Relaxed point defects in Ti3O3N2 (Cmcm)

Each is one defect in a periodic cell, named by the atoms that it adds and removes. Nearby atoms may have rearranged, and its site needn't be the most stable one. Unless it was free, the lattice is the bulk crystal's, which may come from another functional.

One Ti vacancy (N24O36Ti35), relaxed in r2SCAN:
95
Lattice="-3.8135 9.7491 0 -3.8135 0 -9.8326 -17.1608 -4.8746 -19.6653" pbc="T T T"
N -20.955 -1.357 -27.624
N -20.978 -1.356 -26.445
Ti -18.914 -1.397 -25.236
Ti -20.992 3.503 -25.097
Ti -19.07 1.396 -24.062
Ti -17.14 -3.45 -24.037
N -19.151 -2.895 -23.956
N -20.981 1.873 -23.842
O -19.082 -0.412 -23.432
O -21.045 4.447 -23.428
O -17.204 -2.467 -22.179
Ti -20.975 2.877 -22.158
Ti -19.06 -1.849 -22.118
O -19.058 2.442 -22.148
Ti -17.163 2.948 -22.137
Ti -15.296 -1.893 -22.03
O -20.976 4.392 -20.908
O -19.033 -0.414 -20.816
O -15.344 -0.42 -20.774
O -17.223 4.476 -20.838
N -17.143 1.912 -20.454
N -15.379 -2.895 -20.272
Ti -17.185 -3.682 -20.24
Ti -19.063 1.401 -20.201
Ti -15.238 1.402 -20.194
Ti -17.156 6.306 -20.183
Ti -17.166 3.505 -19.172
Ti -15.133 -1.388 -18.965
N -13.296 -1.825 -18.947
N -19.057 3.018 -18.915
N -15.268 3.022 -18.931
O -15.177 0.495 -18.495
O -17.117 5.34 -18.51
Ti -13.286 -2.942 -17.198
O -15.008 -2.322 -17.185
O -11.389 -2.334 -17.202
Ti -15.248 1.996 -17.205
O -17.161 2.466 -17.21
O -13.383 2.56 -17.202
O -15.198 0.484 -15.92
O -11.469 0.475 -15.874
O -17.088 5.343 -15.895
O -13.366 5.341 -15.903
N -15.273 3.021 -15.491
N -11.484 3.051 -15.451
N -13.332 7.874 -15.48
N -13.272 -1.825 -15.444
Ti -13.39 3.515 -15.273
Ti -11.385 -1.347 -15.209
Ti -11.443 1.444 -14.197
Ti -13.356 6.287 -14.213
N -9.397 1.977 -14.125
N -13.334 1.88 -13.989
N -11.444 -2.963 -13.944
N -11.457 6.734 -13.941
O -13.39 4.453 -13.584
O -9.446 4.452 -13.634
O -7.629 -0.489 -13.492
O -11.348 -0.386 -13.532
O -11.385 2.458 -12.357
Ti -9.479 2.977 -12.364
O -9.538 7.276 -12.277
O -9.586 -2.445 -12.204
O -7.57 2.399 -12.22
Ti -11.438 7.745 -12.244
O -7.522 -0.425 -10.975
O -9.542 4.458 -11.028
N -9.526 1.884 -10.626
N -11.447 6.736 -10.561
N -7.61 6.74 -10.613
Ti -7.634 1.42 -10.37
N -5.624 1.98 -10.447
Ti -9.496 6.287 -10.352
Ti -9.576 3.512 -9.351
Ti -7.58 -1.353 -9.294
Ti -7.609 8.391 -9.254
Ti -5.861 3.477 -9.17
N -7.687 3.042 -9.127
N -9.51 7.871 -9.086
O -3.821 0.425 -8.782
O -7.68 0.468 -8.666
O -9.526 5.33 -8.672
O -5.749 5.358 -8.674
Ti -7.679 1.94 -7.364
O -5.955 2.555 -7.385
Ti -9.541 6.838 -7.373
Ti -5.706 6.856 -7.381
O -7.628 7.39 -7.373
O -5.802 5.353 -6.097
O -3.793 0.422 -5.95
N -5.724 7.884 -5.669
Ti -5.832 3.48 -5.604
Ti -7.621 8.39 -5.482
Ti -5.749 6.263 -4.396
Ti -3.781 1.191 -4.324
